Relaxed structures from a DFT study of these cases:
- butanethiol adsorbed on β-Si3N4(0001) with 6.0 Cl and 6.0 NH per nm²
- the reaction Cl* + BuSH → SBu* + HCl (BuSH = butanethiol) on β-Si3N4(0001) with 6.0 Cl and 6.0 NH per nm²

They can include metastable forms and reference structures, such as a clean host or a free molecule. Learned potentials proposed many of the starting structures, and made any amorphous part.

A slab (C4Cl9H37N60SSi45), relaxed in r2SCAN+rVV10 with the first 60 atoms held:
156
Lattice="13.1581 0 0 -6.5791 11.3953 0 0 0 30" pbc="T T F"
H 10.907 0.976 6
H 6.859 1.361 6
H 1.971 1.461 6
H 4.328 4.775 6
H 0.28 5.159 6
H 8.55 5.26 6
H -2.251 8.573 6
H 6.859 8.958 6
H 1.971 9.058 6
H 4.546 1.866 6.36
H -0.657 2.727 6.36
H 9.268 3.005 6.359
H -2.033 5.664 6.36
H 5.922 6.525 6.36
H 2.69 6.803 6.359
H 4.546 9.463 6.36
H -0.657 10.323 6.36
H -3.89 10.602 6.359
N 8.772 0 7.197
Si 10.487 0.212 7.197
Si 7.731 1.378 7.197
Si 1.52 2.207 7.197
N -0.203 2.392 7.197
N 4.609 2.426 7.197
N 8.752 2.779 7.197
N 2.193 3.798 7.197
Si 3.908 4.011 7.197
Si 1.152 5.177 7.197
Si 8.099 6.006 7.197
N -1.97 6.225 7.197
N 6.376 6.19 7.197
N 2.173 6.577 7.197
N -4.386 7.597 7.197
Si -2.672 7.809 7.197
Si 7.731 8.975 7.197
Si 1.52 9.804 7.197
N -0.203 9.989 7.197
N 4.609 10.023 7.197
N -4.406 10.375 7.197
N 4.386 0 8.649
N 10.985 1.02 8.649
N 1.97 1.372 8.649
N 6.782 1.406 8.649
Si 5.059 1.591 8.649
Si -1.152 2.42 8.649
Si 9.251 3.586 8.649
N -2.193 3.798 8.649
N 4.406 4.818 8.649
N 0.203 5.205 8.649
N 8.549 5.171 8.649
Si -1.52 5.39 8.649
Si 5.427 6.218 8.649
Si 2.672 7.384 8.649
N 4.386 7.597 8.649
N -2.173 8.617 8.649
N 1.97 8.969 8.649
N 6.782 9.003 8.649
Si 5.059 9.188 8.649
Si -1.152 10.017 8.649
Si -3.908 11.183 8.649
N 8.772 0 10.105
Si 10.489 0.206 10.099
Si 7.736 1.384 10.098
Si 1.512 2.21 10.096
N -0.215 2.39 10.099
N 4.617 2.419 10.098
N 8.755 2.79 10.098
N 2.193 3.799 10.104
Si 3.909 4.004 10.098
Si 1.156 5.183 10.098
Si 8.092 6.007 10.099
N -1.963 6.216 10.098
N 6.365 6.187 10.097
N 2.176 6.587 10.098
N -4.386 7.597 10.105
Si -2.67 7.802 10.099
Si 7.736 8.98 10.098
Si 1.513 9.807 10.098
N -0.215 9.987 10.098
N 4.616 10.015 10.097
N -4.403 10.386 10.097
N 1.986 1.384 11.545
N 4.389 4.826 11.549
N 6.784 8.986 11.549
N 4.386 0 11.65
N 10.969 1.025 11.551
N 6.785 1.389 11.55
Si 5.07 1.588 11.557
Si -1.159 2.412 11.56
Si 9.249 3.596 11.559
N 0.206 5.188 11.551
N 8.563 5.182 11.551
Si -1.51 5.386 11.559
Si 5.419 6.212 11.557
Si 2.67 7.395 11.557
N 4.386 7.597 11.647
N -2.19 8.623 11.551
N 1.983 8.98 11.55
Si 5.068 9.185 11.557
Si -1.16 10.01 11.558
Si -3.909 11.193 11.556
N -2.192 3.798 11.651
N -0.138 2.388 12.925
N 4.581 2.484 12.92
N 8.72 2.724 12.924
N 6.437 6.19 12.922
N -2 6.28 12.924
N 2.142 6.525 12.922
N -0.142 9.985 12.923
N 4.576 10.076 12.921
N -4.44 10.321 12.921
Si 10.465 0.221 12.996
Si 7.734 1.355 12.993
Si 1.541 2.226 12.983
Si 3.887 4.021 12.992
Si 1.156 5.157 12.993
Si 8.116 6.019 12.994
Si -2.694 7.818 12.993
Si 7.733 8.951 12.99
Si 1.538 9.819 12.993
N 8.771 -0.001 13.059
N 2.194 3.801 13.057
N -4.387 7.596 13.06
H 4.589 1.958 13.785
H -0.593 2.645 13.792
H 9.182 2.983 13.786
H -2.008 5.749 13.786
H 5.98 6.452 13.786
H 2.598 6.79 13.786
H 4.57 9.546 13.783
H -0.598 10.252 13.787
H -3.965 10.569 13.78
Cl 10.968 1.101 14.793
Cl 2.083 1.348 14.777
Cl 6.719 1.345 14.796
Cl 4.385 4.897 14.798
Cl 0.145 5.148 14.797
Cl 8.628 5.147 14.796
Cl -2.202 8.705 14.798
Cl 2.049 8.946 14.797
Cl 6.716 8.943 14.793
H 0.135 0.29 16.603
H -4.489 10.203 16.74
H 0.568 2.887 16.953
C 0.27 0.627 17.632
H 2.346 1.173 17.562
H -2.255 10.951 17.587
S -0.341 2.337 17.776
C -4.349 10.433 17.802
H -2.531 9.254 17.983
C 1.712 0.446 18.081
C -2.88 10.27 18.17
H 12.75 0.039 18.255
H -4.955 9.705 18.351
H 1.796 0.679 19.147
H -2.712 10.493 19.226

A slab (C4Cl9H37N60SSi45), relaxed in r2SCAN+rVV10 with the first 60 atoms held:
156
Lattice="13.1581 0 0 -6.5791 11.3953 0 0 0 30" pbc="T T F"
H 10.907 0.976 6
H 6.859 1.361 6
H 1.971 1.461 6
H 4.328 4.775 6
H 0.28 5.159 6
H 8.55 5.26 6
H -2.251 8.573 6
H 6.859 8.958 6
H 1.971 9.058 6
H 4.546 1.866 6.36
H -0.657 2.727 6.36
H 9.268 3.005 6.359
H -2.033 5.664 6.36
H 5.922 6.525 6.36
H 2.69 6.803 6.359
H 4.546 9.463 6.36
H -0.657 10.323 6.36
H -3.89 10.602 6.359
N 8.772 0 7.197
Si 10.487 0.212 7.197
Si 7.731 1.378 7.197
Si 1.52 2.207 7.197
N -0.203 2.392 7.197
N 4.609 2.426 7.197
N 8.752 2.779 7.197
N 2.193 3.798 7.197
Si 3.908 4.011 7.197
Si 1.152 5.177 7.197
Si 8.099 6.006 7.197
N -1.97 6.225 7.197
N 6.376 6.19 7.197
N 2.173 6.577 7.197
N -4.386 7.597 7.197
Si -2.672 7.809 7.197
Si 7.731 8.975 7.197
Si 1.52 9.804 7.197
N -0.203 9.989 7.197
N 4.609 10.023 7.197
N -4.406 10.375 7.197
N 4.386 0 8.649
N 10.985 1.02 8.649
N 1.97 1.372 8.649
N 6.782 1.406 8.649
Si 5.059 1.591 8.649
Si -1.152 2.42 8.649
Si 9.251 3.586 8.649
N -2.193 3.798 8.649
N 4.406 4.818 8.649
N 0.203 5.205 8.649
N 8.549 5.171 8.649
Si -1.52 5.39 8.649
Si 5.427 6.218 8.649
Si 2.672 7.384 8.649
N 4.386 7.597 8.649
N -2.173 8.617 8.649
N 1.97 8.969 8.649
N 6.782 9.003 8.649
Si 5.059 9.188 8.649
Si -1.152 10.017 8.649
Si -3.908 11.183 8.649
N 8.772 0 10.105
Si 10.488 0.206 10.099
Si 7.736 1.384 10.098
Si 1.512 2.209 10.098
N -0.214 2.388 10.098
N 4.616 2.418 10.097
N 8.756 2.789 10.098
N 2.193 3.798 10.105
Si 3.909 4.003 10.097
Si 1.156 5.182 10.099
Si 8.092 6.008 10.098
N -1.961 6.217 10.098
N 6.365 6.189 10.097
N 2.176 6.588 10.098
N -4.386 7.597 10.105
Si -2.669 7.803 10.099
Si 7.736 8.981 10.098
Si 1.513 9.806 10.098
N -0.214 9.985 10.098
N 4.618 10.016 10.098
N -4.404 10.387 10.098
N 4.39 4.824 11.549
N 8.562 5.182 11.548
N 1.983 8.981 11.55
N 4.385 -0.001 11.648
N 10.968 1.026 11.551
N 1.983 1.384 11.551
N 6.785 1.389 11.55
Si 5.069 1.586 11.556
Si -1.16 2.413 11.558
Si 9.249 3.597 11.557
N -2.193 3.799 11.648
N 0.207 5.188 11.551
Si -1.51 5.387 11.558
Si 5.42 6.212 11.557
Si 2.67 7.395 11.558
N 4.386 7.597 11.648
N -2.19 8.622 11.551
N 6.785 8.987 11.551
Si 5.069 9.185 11.558
Si -1.16 10.01 11.558
Si -3.911 11.193 11.558
N -0.142 2.392 12.923
N 4.578 2.479 12.921
N 8.721 2.726 12.922
N 6.439 6.191 12.921
N -2 6.279 12.923
N 2.144 6.522 12.922
N -0.141 9.989 12.922
N 4.578 10.078 12.922
N -4.439 10.323 12.923
Si 10.465 0.222 12.994
Si 7.735 1.358 12.993
Si 1.536 2.222 12.993
Si 3.884 4.017 12.987
Si 1.156 5.155 12.994
Si 8.119 6.019 12.993
Si -2.693 7.818 12.994
Si 7.735 8.952 12.992
Si 1.538 9.82 12.991
N 8.771 0.001 13.06
N 2.192 3.798 13.059
N -4.386 7.598 13.059
H 4.571 1.95 13.783
H -0.6 2.654 13.787
H 9.171 2.995 13.788
H -2.007 5.75 13.786
H 5.984 6.466 13.782
H 2.596 6.791 13.788
H 4.576 9.55 13.786
H -0.598 10.249 13.787
H -3.979 10.584 13.786
Cl 10.965 1.099 14.798
Cl 2.05 1.35 14.797
Cl 6.723 1.355 14.799
Cl 4.388 4.894 14.793
Cl 8.627 5.147 14.792
Cl 0.149 5.153 14.799
Cl -2.194 8.698 14.797
Cl 2.051 8.944 14.792
Cl 6.721 8.943 14.798
H 4.355 7.442 16.495
H 6.531 6.199 16.568
H 6.637 3.707 17.327
H 2.24 6.443 17.353
H 4.45 5.174 17.606
C 6.408 6.053 17.643
C 4.212 7.314 17.575
H 2.218 8.187 17.623
C 2.724 7.26 17.894
C 4.94 6.054 18.035
H 4.667 8.191 18.048
S 7.305 4.547 18.135
H 6.943 6.867 18.138
H 2.56 7.093 18.961
H 4.854 5.949 19.121

A slab (C4Cl9H37N60SSi45), relaxed in r2SCAN+rVV10 with the first 60 atoms held:
156
Lattice="13.1581 0 0 -6.5791 11.3953 0 0 0 30" pbc="T T F"
H 10.907 0.976 6
H 6.859 1.361 6
H 1.971 1.461 6
H 4.328 4.775 6
H 0.28 5.159 6
H 8.55 5.26 6
H -2.251 8.573 6
H 6.859 8.958 6
H 1.971 9.058 6
H 4.546 1.866 6.36
H -0.657 2.727 6.36
H 9.268 3.005 6.359
H -2.033 5.664 6.36
H 5.922 6.525 6.36
H 2.69 6.803 6.359
H 4.546 9.463 6.36
H -0.657 10.323 6.36
H -3.89 10.602 6.359
N 8.772 0 7.197
Si 10.487 0.212 7.197
Si 7.731 1.378 7.197
Si 1.52 2.207 7.197
N -0.203 2.392 7.197
N 4.609 2.426 7.197
N 8.752 2.779 7.197
N 2.193 3.798 7.197
Si 3.908 4.011 7.197
Si 1.152 5.177 7.197
Si 8.099 6.006 7.197
N -1.97 6.225 7.197
N 6.376 6.19 7.197
N 2.173 6.577 7.197
N -4.386 7.597 7.197
Si -2.672 7.809 7.197
Si 7.731 8.975 7.197
Si 1.52 9.804 7.197
N -0.203 9.989 7.197
N 4.609 10.023 7.197
N -4.406 10.375 7.197
N 4.386 0 8.649
N 10.985 1.02 8.649
N 1.97 1.372 8.649
N 6.782 1.406 8.649
Si 5.059 1.591 8.649
Si -1.152 2.42 8.649
Si 9.251 3.586 8.649
N -2.193 3.798 8.649
N 4.406 4.818 8.649
N 0.203 5.205 8.649
N 8.549 5.171 8.649
Si -1.52 5.39 8.649
Si 5.427 6.218 8.649
Si 2.672 7.384 8.649
N 4.386 7.597 8.649
N -2.173 8.617 8.649
N 1.97 8.969 8.649
N 6.782 9.003 8.649
Si 5.059 9.188 8.649
Si -1.152 10.017 8.649
Si -3.908 11.183 8.649
N 8.772 0 10.105
Si 10.488 0.206 10.098
Si 7.736 1.384 10.098
Si 1.513 2.209 10.097
N -0.214 2.389 10.098
N 4.617 2.418 10.098
N 8.755 2.79 10.097
N 2.193 3.798 10.104
Si 3.909 4.004 10.099
Si 1.157 5.183 10.098
Si 8.092 6.008 10.098
N -1.961 6.217 10.098
N 6.365 6.187 10.098
N 2.176 6.588 10.098
N -4.386 7.597 10.104
Si -2.67 7.803 10.098
Si 7.736 8.98 10.098
Si 1.513 9.806 10.099
N -0.214 9.985 10.098
N 4.617 10.015 10.098
N -4.403 10.386 10.097
N 1.983 1.383 11.549
N 6.785 1.389 11.55
N 6.786 8.986 11.549
N 4.386 -0.001 11.649
N 10.968 1.026 11.551
Si 5.069 1.587 11.557
Si -1.161 2.413 11.557
Si 9.249 3.597 11.557
N -2.193 3.799 11.647
N 4.389 4.824 11.551
N 0.207 5.188 11.551
N 8.562 5.182 11.55
Si -1.509 5.386 11.557
Si 5.419 6.212 11.558
Si 2.67 7.395 11.558
N 4.386 7.597 11.648
N -2.189 8.622 11.551
N 1.983 8.981 11.551
Si 5.069 9.185 11.558
Si -1.159 10.01 11.558
Si -3.91 11.192 11.558
N -0.141 2.392 12.921
N 4.577 2.479 12.922
N 8.722 2.725 12.921
N 6.438 6.189 12.923
N -2 6.278 12.922
N 2.142 6.524 12.923
N -0.141 9.989 12.923
N 4.578 10.077 12.922
N -4.438 10.321 12.922
Si 10.465 0.22 12.994
Si 7.736 1.356 12.991
Si 1.537 2.225 12.988
Si 3.887 4.019 12.993
Si 1.156 5.156 12.993
Si 8.116 6.02 12.993
Si -2.694 7.816 12.992
Si 7.732 8.951 12.993
Si 1.538 9.819 12.995
N 8.772 0.001 13.06
N 2.193 3.8 13.059
N -4.386 7.596 13.059
H 4.584 1.954 13.787
H -0.597 2.66 13.784
H 9.178 2.989 13.786
H -2.003 5.749 13.785
H 5.983 6.462 13.785
H 2.597 6.79 13.787
H 4.587 9.554 13.788
H -0.597 10.255 13.787
H -3.969 10.576 13.782
Cl 10.968 1.097 14.799
Cl 2.05 1.353 14.795
Cl 6.723 1.353 14.794
Cl 4.388 4.893 14.799
Cl 0.144 5.147 14.797
Cl 8.628 5.147 14.797
Cl -2.194 8.695 14.797
Cl 2.047 8.948 14.799
Cl 6.719 8.947 14.79
H -4.475 10.355 16.461
H -2.115 11.284 16.455
H 0.142 0.491 17.209
C -4.537 10.493 17.543
C -2.137 11.288 17.552
H 6.45 0.707 17.749
H 2.692 1.144 17.66
H 5.173 1.926 17.74
H -1.833 10.283 17.865
C 3.016 0.162 18.022
H -4.305 9.526 17.996
S 6.886 10.806 17.992
C 5.433 0.92 18.081
H 2.984 0.214 19.115
H 5.435 0.932 19.173

A slab (C4Cl9H37N60SSi45), relaxed in r2SCAN+rVV10 with the first 60 atoms held:
156
Lattice="13.1581 0 0 -6.5791 11.3953 0 0 0 30" pbc="T T F"
H 10.907 0.976 6
H 6.859 1.361 6
H 1.971 1.461 6
H 4.328 4.775 6
H 0.28 5.159 6
H 8.55 5.26 6
H -2.251 8.573 6
H 6.859 8.958 6
H 1.971 9.058 6
H 4.546 1.866 6.36
H -0.657 2.727 6.36
H 9.268 3.005 6.359
H -2.033 5.664 6.36
H 5.922 6.525 6.36
H 2.69 6.803 6.359
H 4.546 9.463 6.36
H -0.657 10.323 6.36
H -3.89 10.602 6.359
N 8.772 0 7.197
Si 10.487 0.212 7.197
Si 7.731 1.378 7.197
Si 1.52 2.207 7.197
N -0.203 2.392 7.197
N 4.609 2.426 7.197
N 8.752 2.779 7.197
N 2.193 3.798 7.197
Si 3.908 4.011 7.197
Si 1.152 5.177 7.197
Si 8.099 6.006 7.197
N -1.97 6.225 7.197
N 6.376 6.19 7.197
N 2.173 6.577 7.197
N -4.386 7.597 7.197
Si -2.672 7.809 7.197
Si 7.731 8.975 7.197
Si 1.52 9.804 7.197
N -0.203 9.989 7.197
N 4.609 10.023 7.197
N -4.406 10.375 7.197
N 4.386 0 8.649
N 10.985 1.02 8.649
N 1.97 1.372 8.649
N 6.782 1.406 8.649
Si 5.059 1.591 8.649
Si -1.152 2.42 8.649
Si 9.251 3.586 8.649
N -2.193 3.798 8.649
N 4.406 4.818 8.649
N 0.203 5.205 8.649
N 8.549 5.171 8.649
Si -1.52 5.39 8.649
Si 5.427 6.218 8.649
Si 2.672 7.384 8.649
N 4.386 7.597 8.649
N -2.173 8.617 8.649
N 1.97 8.969 8.649
N 6.782 9.003 8.649
Si 5.059 9.188 8.649
Si -1.152 10.017 8.649
Si -3.908 11.183 8.649
N 8.772 0 10.105
Si 10.488 0.205 10.098
Si 7.735 1.384 10.099
Si 1.512 2.21 10.096
N -0.214 2.39 10.097
N 4.617 2.418 10.098
N 8.754 2.789 10.097
N 2.193 3.799 10.104
Si 3.91 4.004 10.098
Si 1.157 5.183 10.098
Si 8.092 6.008 10.098
N -1.963 6.217 10.098
N 6.365 6.187 10.098
N 2.177 6.588 10.098
N -4.386 7.597 10.105
Si -2.669 7.803 10.099
Si 7.736 8.981 10.098
Si 1.512 9.806 10.099
N -0.215 9.987 10.099
N 4.617 10.015 10.098
N -4.403 10.387 10.097
N 1.982 1.383 11.548
N 8.562 5.181 11.55
N 6.786 8.988 11.55
N 4.385 -0.001 11.649
N 10.969 1.025 11.551
N 6.786 1.39 11.551
Si 5.069 1.586 11.558
Si -1.161 2.413 11.556
Si 9.249 3.596 11.557
N -2.193 3.798 11.646
N 4.39 4.824 11.551
N 0.207 5.189 11.55
Si -1.51 5.386 11.557
Si 5.419 6.211 11.557
Si 2.67 7.396 11.558
N 4.386 7.597 11.648
N -2.189 8.621 11.551
N 1.983 8.981 11.551
Si 5.069 9.185 11.558
Si -1.159 10.009 11.56
Si -3.91 11.193 11.558
N -0.142 2.394 12.92
N 4.577 2.479 12.922
N 8.723 2.725 12.922
N 6.438 6.188 12.922
N -2.001 6.276 12.922
N 2.142 6.525 12.923
N -0.141 9.99 12.925
N 4.58 10.078 12.923
N -4.439 10.323 12.924
Si 10.466 0.221 12.994
Si 7.735 1.357 12.995
Si 1.536 2.227 12.984
Si 3.886 4.018 12.992
Si 1.156 5.157 12.992
Si 8.117 6.02 12.992
Si -2.691 7.815 12.995
Si 7.736 8.95 12.99
Si 1.537 9.82 12.995
N 8.773 0.001 13.061
N 2.193 3.801 13.057
N -4.385 7.596 13.058
H 4.585 1.951 13.786
H -0.596 2.665 13.783
H 9.176 2.992 13.786
H -1.998 5.749 13.786
H 5.981 6.454 13.786
H 2.596 6.792 13.787
H 4.57 9.547 13.784
H -0.598 10.25 13.792
H -3.949 10.561 13.778
Cl 10.973 1.095 14.8
Cl 6.725 1.349 14.797
Cl 2.044 1.355 14.789
Cl 4.387 4.893 14.799
Cl 0.145 5.146 14.797
Cl 8.627 5.147 14.797
Cl -2.194 8.701 14.792
Cl 2.052 8.947 14.797
Cl 6.719 8.933 14.793
H -4.189 10.474 16.421
H 6.637 11.185 16.732
H 4.216 0.999 16.965
C -3.935 10.678 17.463
S -2.194 11.202 17.563
H 1.837 1.263 17.658
C -6.367 11.263 17.812
H -0.624 1.859 17.974
H -3.963 9.719 17.986
C 1.661 0.266 18.076
H 11.347 0.569 18.184
H 6.605 10.263 18.223
C 12.377 0.863 18.395
H 1.848 0.349 19.151
H 12.486 0.942 19.479

A slab (C4Cl9H37N60SSi45), relaxed in r2SCAN+rVV10 with the first 60 atoms held:
156
Lattice="13.1581 0 0 -6.5791 11.3953 0 0 0 30" pbc="T T F"
H 10.907 0.976 6
H 6.859 1.361 6
H 1.971 1.461 6
H 4.328 4.775 6
H 0.28 5.159 6
H 8.55 5.26 6
H -2.251 8.573 6
H 6.859 8.958 6
H 1.971 9.058 6
H 4.546 1.866 6.36
H -0.657 2.727 6.36
H 9.268 3.005 6.359
H -2.033 5.664 6.36
H 5.922 6.525 6.36
H 2.69 6.803 6.359
H 4.546 9.463 6.36
H -0.657 10.323 6.36
H -3.89 10.602 6.359
N 8.772 0 7.197
Si 10.487 0.212 7.197
Si 7.731 1.378 7.197
Si 1.52 2.207 7.197
N -0.203 2.392 7.197
N 4.609 2.426 7.197
N 8.752 2.779 7.197
N 2.193 3.798 7.197
Si 3.908 4.011 7.197
Si 1.152 5.177 7.197
Si 8.099 6.006 7.197
N -1.97 6.225 7.197
N 6.376 6.19 7.197
N 2.173 6.577 7.197
N -4.386 7.597 7.197
Si -2.672 7.809 7.197
Si 7.731 8.975 7.197
Si 1.52 9.804 7.197
N -0.203 9.989 7.197
N 4.609 10.023 7.197
N -4.406 10.375 7.197
N 4.386 0 8.649
N 10.985 1.02 8.649
N 1.97 1.372 8.649
N 6.782 1.406 8.649
Si 5.059 1.591 8.649
Si -1.152 2.42 8.649
Si 9.251 3.586 8.649
N -2.193 3.798 8.649
N 4.406 4.818 8.649
N 0.203 5.205 8.649
N 8.549 5.171 8.649
Si -1.52 5.39 8.649
Si 5.427 6.218 8.649
Si 2.672 7.384 8.649
N 4.386 7.597 8.649
N -2.173 8.617 8.649
N 1.97 8.969 8.649
N 6.782 9.003 8.649
Si 5.059 9.188 8.649
Si -1.152 10.017 8.649
Si -3.908 11.183 8.649
N 8.772 0 10.105
Si 10.488 0.205 10.097
Si 7.736 1.384 10.098
Si 1.513 2.209 10.098
N -0.214 2.388 10.097
N 4.617 2.419 10.097
N 8.755 2.79 10.098
N 2.193 3.798 10.104
Si 3.909 4.004 10.099
Si 1.156 5.182 10.098
Si 8.092 6.008 10.099
N -1.963 6.217 10.098
N 6.365 6.187 10.098
N 2.176 6.588 10.098
N -4.386 7.597 10.106
Si -2.67 7.803 10.098
Si 7.736 8.981 10.098
Si 1.513 9.806 10.098
N -0.214 9.985 10.098
N 4.618 10.015 10.098
N -4.404 10.387 10.098
N 10.968 1.026 11.548
N 6.785 1.389 11.549
N 0.206 5.188 11.549
N 4.385 0 11.648
N 1.981 1.383 11.551
Si 5.068 1.588 11.557
Si -1.16 2.414 11.557
Si 9.249 3.596 11.558
N -2.193 3.798 11.649
N 4.389 4.824 11.55
N 8.563 5.182 11.551
Si -1.51 5.386 11.558
Si 5.42 6.211 11.558
Si 2.67 7.394 11.558
N 4.387 7.597 11.648
N -2.191 8.623 11.551
N 1.984 8.981 11.551
N 6.786 8.986 11.551
Si 5.07 9.183 11.557
Si -1.16 10.01 11.558
Si -3.91 11.193 11.558
N -0.142 2.392 12.922
N 4.576 2.48 12.921
N 8.72 2.724 12.923
N 6.438 6.188 12.923
N -2.001 6.279 12.922
N 2.142 6.524 12.922
N -0.141 9.988 12.922
N 4.578 10.077 12.921
N -4.438 10.322 12.923
Si 10.464 0.22 12.987
Si 7.733 1.355 12.99
Si 1.537 2.225 12.992
Si 3.884 4.02 12.993
Si 1.152 5.156 12.994
Si 8.118 6.02 12.994
Si -2.693 7.818 12.993
Si 7.734 8.953 12.994
Si 1.538 9.818 12.993
N 8.772 0 13.06
N 2.191 3.8 13.057
N -4.386 7.597 13.062
H 4.577 1.953 13.785
H -0.593 2.683 13.78
H 9.175 2.989 13.787
H -1.983 5.758 13.789
H 5.98 6.45 13.787
H 2.596 6.788 13.787
H 4.574 9.549 13.784
H -0.598 10.249 13.786
H -3.977 10.583 13.786
Cl 10.969 1.099 14.791
Cl 6.715 1.344 14.79
Cl 2.044 1.351 14.799
Cl 4.385 4.896 14.797
Cl 0.145 5.142 14.794
Cl 8.63 5.145 14.799
Cl -2.191 8.695 14.797
Cl 2.048 8.949 14.799
Cl 6.721 8.948 14.797
H -2.075 3.642 16.572
H 8.868 2.492 16.653
H 0.159 2.44 17.252
H 8.663 0.144 17.44
H 10.917 1.341 17.609
C -1.957 3.467 17.646
C 8.976 2.268 17.721
H 7.19 1.031 17.831
C 8.259 0.964 18.039
C 10.457 2.216 18.079
S -0.183 3.462 18.056
H -2.352 4.349 18.156
H 8.502 3.098 18.256
H 8.378 0.698 19.092
H 10.578 2.079 19.158

A slab (C4Cl9H37N60SSi45), relaxed in r2SCAN+rVV10 with the first 60 atoms held:
156
Lattice="13.1581 0 0 -6.5791 11.3953 0 0 0 30" pbc="T T F"
H 10.907 0.976 6
H 6.859 1.361 6
H 1.971 1.461 6
H 4.328 4.775 6
H 0.28 5.159 6
H 8.55 5.26 6
H -2.251 8.573 6
H 6.859 8.958 6
H 1.971 9.058 6
H 4.546 1.866 6.36
H -0.657 2.727 6.36
H 9.268 3.005 6.359
H -2.033 5.664 6.36
H 5.922 6.525 6.36
H 2.69 6.803 6.359
H 4.546 9.463 6.36
H -0.657 10.323 6.36
H -3.89 10.602 6.359
N 8.772 0 7.197
Si 10.487 0.212 7.197
Si 7.731 1.378 7.197
Si 1.52 2.207 7.197
N -0.203 2.392 7.197
N 4.609 2.426 7.197
N 8.752 2.779 7.197
N 2.193 3.798 7.197
Si 3.908 4.011 7.197
Si 1.152 5.177 7.197
Si 8.099 6.006 7.197
N -1.97 6.225 7.197
N 6.376 6.19 7.197
N 2.173 6.577 7.197
N -4.386 7.597 7.197
Si -2.672 7.809 7.197
Si 7.731 8.975 7.197
Si 1.52 9.804 7.197
N -0.203 9.989 7.197
N 4.609 10.023 7.197
N -4.406 10.375 7.197
N 4.386 0 8.649
N 10.985 1.02 8.649
N 1.97 1.372 8.649
N 6.782 1.406 8.649
Si 5.059 1.591 8.649
Si -1.152 2.42 8.649
Si 9.251 3.586 8.649
N -2.193 3.798 8.649
N 4.406 4.818 8.649
N 0.203 5.205 8.649
N 8.549 5.171 8.649
Si -1.52 5.39 8.649
Si 5.427 6.218 8.649
Si 2.672 7.384 8.649
N 4.386 7.597 8.649
N -2.173 8.617 8.649
N 1.97 8.969 8.649
N 6.782 9.003 8.649
Si 5.059 9.188 8.649
Si -1.152 10.017 8.649
Si -3.908 11.183 8.649
N 8.772 0 10.105
Si 10.489 0.206 10.099
Si 7.736 1.384 10.098
Si 1.512 2.209 10.098
N -0.215 2.389 10.098
N 4.618 2.419 10.098
N 8.754 2.79 10.098
N 2.193 3.798 10.105
Si 3.909 4.004 10.097
Si 1.156 5.182 10.098
Si 8.092 6.008 10.098
N -1.961 6.217 10.098
N 6.365 6.187 10.097
N 2.176 6.588 10.098
N -4.386 7.597 10.105
Si -2.67 7.803 10.098
Si 7.736 8.981 10.098
Si 1.513 9.806 10.098
N -0.214 9.986 10.098
N 4.617 10.015 10.098
N -4.404 10.387 10.098
N 4.39 4.824 11.549
N 8.562 5.182 11.549
N 1.984 8.98 11.55
N 4.385 0 11.648
N 10.968 1.026 11.551
N 1.983 1.384 11.551
N 6.786 1.388 11.551
Si 5.07 1.587 11.557
Si -1.161 2.413 11.558
Si 9.248 3.597 11.558
N -2.193 3.799 11.648
N 0.207 5.188 11.551
Si -1.51 5.386 11.558
Si 5.42 6.212 11.557
Si 2.67 7.395 11.557
N 4.387 7.597 11.648
N -2.19 8.623 11.551
N 6.786 8.987 11.551
Si 5.069 9.185 11.558
Si -1.16 10.01 11.557
Si -3.91 11.194 11.557
N -0.142 2.392 12.923
N 4.578 2.48 12.921
N 8.721 2.725 12.922
N 6.439 6.191 12.922
N -2 6.279 12.923
N 2.144 6.522 12.922
N -0.141 9.989 12.921
N 4.578 10.077 12.923
N -4.438 10.323 12.923
Si 10.465 0.221 12.995
Si 7.735 1.356 12.993
Si 1.536 2.222 12.993
Si 3.884 4.017 12.988
Si 1.156 5.155 12.993
Si 8.119 6.02 12.993
Si -2.693 7.818 12.993
Si 7.736 8.953 12.992
Si 1.537 9.819 12.991
N 8.772 0 13.06
N 2.192 3.798 13.06
N -4.385 7.598 13.059
H 4.573 1.95 13.784
H -0.6 2.655 13.787
H 9.17 2.994 13.788
H -2.006 5.75 13.786
H 5.984 6.47 13.782
H 2.596 6.79 13.787
H 4.577 9.55 13.787
H -0.598 10.249 13.786
H -3.979 10.585 13.786
Cl 10.965 1.097 14.798
Cl 2.049 1.35 14.797
Cl 6.723 1.352 14.799
Cl 4.386 4.896 14.795
Cl 8.628 5.145 14.791
Cl 0.148 5.153 14.799
Cl -2.193 8.698 14.797
Cl 2.047 8.943 14.793
Cl 6.724 8.945 14.798
H 6.456 6.154 16.492
H 4.415 7.646 16.462
H 6.241 3.67 17.167
H 4.274 5.447 17.628
C 6.348 6.012 17.57
H 2.268 7.097 17.631
C 4.377 7.598 17.557
H 2.592 8.83 17.728
H 5.036 8.395 17.919
S 7.013 4.376 18.01
C 4.914 6.246 18.017
H 7.023 6.724 18.049
C 2.953 7.847 18.035
H 4.86 6.173 19.108
H 2.893 7.796 19.124
